Relaxed surfaces of Mn2Co3Si (Cmmm)

Miller indices refer to the conventional cell with roughly a = 4.0 Å, b = 12.1 Å, c = 5.7 Å. A slab's termination, or an adsorbate's site, needn't be the most stable one. Unless it was free, the lattice is the bulk crystal's, which may come from another functional.

A (100) slab (36 Co, 24 Mn and 12 Si atoms, net moment 121 μB), relaxed in r2SCAN:
72
Lattice="5.6273 0 0 0 11.9751 0 0 0 24.2107" pbc="T T F"
Mn 0 0 7.042
Mn 2.814 0 7.085
Mn 0 4.014 7.148
Co 1.484 5.988 7.114
Co 4.144 5.988 7.114
Mn 0 7.961 7.148
Co 1.519 2.101 7.156
Co 4.108 2.101 7.156
Co 1.519 9.874 7.156
Co 4.108 9.874 7.156
Si 2.814 4.073 7.25
Si 2.814 7.903 7.25
Co 1.426 0 9.073
Co 4.202 0 9.073
Si 2.814 1.944 9.148
Mn 0 1.99 9.082
Mn 0 5.988 9.102
Mn 2.814 5.988 9.145
Mn 0 9.985 9.082
Si 2.814 10.032 9.148
Co 1.462 3.955 9.163
Co 4.166 3.955 9.163
Co 1.462 8.02 9.163
Co 4.166 8.02 9.163
Mn 0 0 11.087
Mn 2.814 0 11.078
Co 1.467 2.033 11.1
Co 4.16 2.033 11.1
Mn 0 3.998 11.132
Si 2.814 4.053 11.134
Co 1.433 5.988 11.138
Co 4.195 5.988 11.138
Si 2.814 7.922 11.134
Mn 0 7.977 11.132
Co 1.467 9.942 11.1
Co 4.16 9.942 11.1
Co 1.433 0 13.072
Co 4.195 0 13.072
Si 2.814 1.934 13.076
Mn 0 1.99 13.079
Co 1.467 3.954 13.11
Co 4.16 3.954 13.11
Mn 0 5.988 13.124
Mn 2.814 5.988 13.133
Co 1.467 8.021 13.11
Co 4.16 8.021 13.11
Mn 0 9.986 13.079
Si 2.814 10.041 13.076
Co 1.462 2.032 15.048
Co 4.166 2.032 15.048
Co 1.462 9.943 15.048
Co 4.166 9.943 15.048
Mn 0 0 15.109
Mn 2.814 0 15.066
Mn 0 3.998 15.129
Si 2.814 4.044 15.063
Co 1.426 5.988 15.138
Co 4.202 5.988 15.138
Si 2.814 7.931 15.063
Mn 0 7.977 15.129
Si 2.814 1.915 16.96
Si 2.814 10.06 16.96
Co 1.484 0 17.096
Co 4.144 0 17.096
Mn 0 1.973 17.062
Co 1.519 3.887 17.054
Co 4.108 3.887 17.054
Mn 2.814 5.988 17.125
Co 1.519 8.088 17.054
Co 4.108 8.088 17.054
Mn 0 10.002 17.062
Mn 0 5.988 17.169

A (132) slab (36 Co, 24 Mn and 12 Si atoms, net moment 122 μB), relaxed in r2SCAN:
72
Lattice="8.4535 0 0 -2.841 7.955 0 0 0 24.3656" pbc="T T F"
Co 7.921 1.355 7.113
Mn 0.931 3.347 7.139
Co 6.852 3.928 7.135
Co 6.054 6.55 7.121
Mn 1.888 0.67 7.178
Co 3.466 2.665 7.217
Co 2.4 5.288 7.201
Mn 0.036 5.96 7.175
Mn 3.72 7.301 7.198
Co 4.26 0.103 7.347
Si 5.688 1.912 7.332
Si 4.641 4.7 7.376
Mn 0.004 0.009 9.144
Co 6.039 0.645 9.229
Co 1.425 2.002 9.173
Mn -0.938 2.652 9.17
Co 5.139 3.276 9.19
Mn 2.802 3.978 9.173
Co 0.474 4.674 9.237
Mn -1.892 5.306 9.175
Co 4.181 5.985 9.219
Si 1.895 6.589 9.162
Co -0.416 7.291 9.2
Si 3.711 1.367 9.259
Si 0.963 3.285 11.147
Co 2.248 5.31 11.143
Co 1.362 7.922 11.112
Mn 1.866 0.67 11.176
Co -0.459 1.369 11.246
Mn 5.634 1.994 11.214
Co 3.255 2.655 11.165
Co -1.346 3.981 11.211
Mn 4.681 4.655 11.204
Si -0.07 6.002 11.216
Co -2.349 6.643 11.2
Mn 3.744 7.299 11.217
Co 0.431 4.615 13.12
Mn 1.841 6.64 13.148
Si -2.799 7.937 13.15
Co 6.177 0.674 13.223
Mn 3.745 1.329 13.162
Co 1.317 2.003 13.155
Si 7.462 2.699 13.218
Co 5.17 3.329 13.201
Mn 2.792 3.99 13.151
Mn -1.895 5.314 13.19
Co -0.52 7.296 13.165
Co 4.222 6.017 13.253
Co 4.245 0 15.146
Co 7.951 1.311 15.128
Si 4.714 4.617 15.106
Co 2.387 5.339 15.137
Mn 1.864 0.678 15.191
Mn 5.623 2.006 15.192
Co 3.286 2.708 15.176
Mn 0.909 3.333 15.195
Co 7 3.982 15.193
Mn -0.033 5.975 15.222
Co 6.001 6.649 15.165
Si 3.689 7.351 15.204
Si 3.784 1.284 16.99
Si 2.737 4.073 17.034
Co 4.165 5.881 17.018
Co 4.96 3.319 17.149
Mn 8.389 0.025 17.19
Co 6.025 0.696 17.165
Co 1.573 2.056 17.231
Mn 7.494 2.637 17.226
Mn 6.537 5.314 17.188
Mn 1.865 6.638 17.167
Co -0.47 7.39 17.244
Co 0.504 4.629 17.253

A (001) slab (12 Co, 8 Mn and 4 Si atoms, net moment 41.7 μB), relaxed in r2SCAN with the first 12 atoms held:
24
Lattice="3.9723 0 0 -1.9861 5.9875 0 0 0 24.0996" pbc="T T F"
Mn 0 0 9.954
Si 1.986 1.936 9.954
Si 0 4.052 9.954
Co 1.986 0 11.332
Co 0 2.036 11.294
Co 1.986 3.952 11.294
Mn 0 0 12.767
Mn 1.986 1.994 12.767
Mn 0 3.994 12.767
Co 1.986 0 14.202
Co 0 2.036 14.241
Co 1.986 3.952 14.241
Mn 0 0 7.099
Mn 1.986 1.995 7.123
Mn 0 3.992 7.123
Co 1.986 0 8.548
Co 0 2.034 8.595
Co 1.986 3.953 8.595
Si 1.986 1.852 15.523
Si 0 4.136 15.523
Mn 0 0 15.674
Co 0 2.303 16.883
Co 1.986 3.685 16.883
Co 1.986 0 17.035
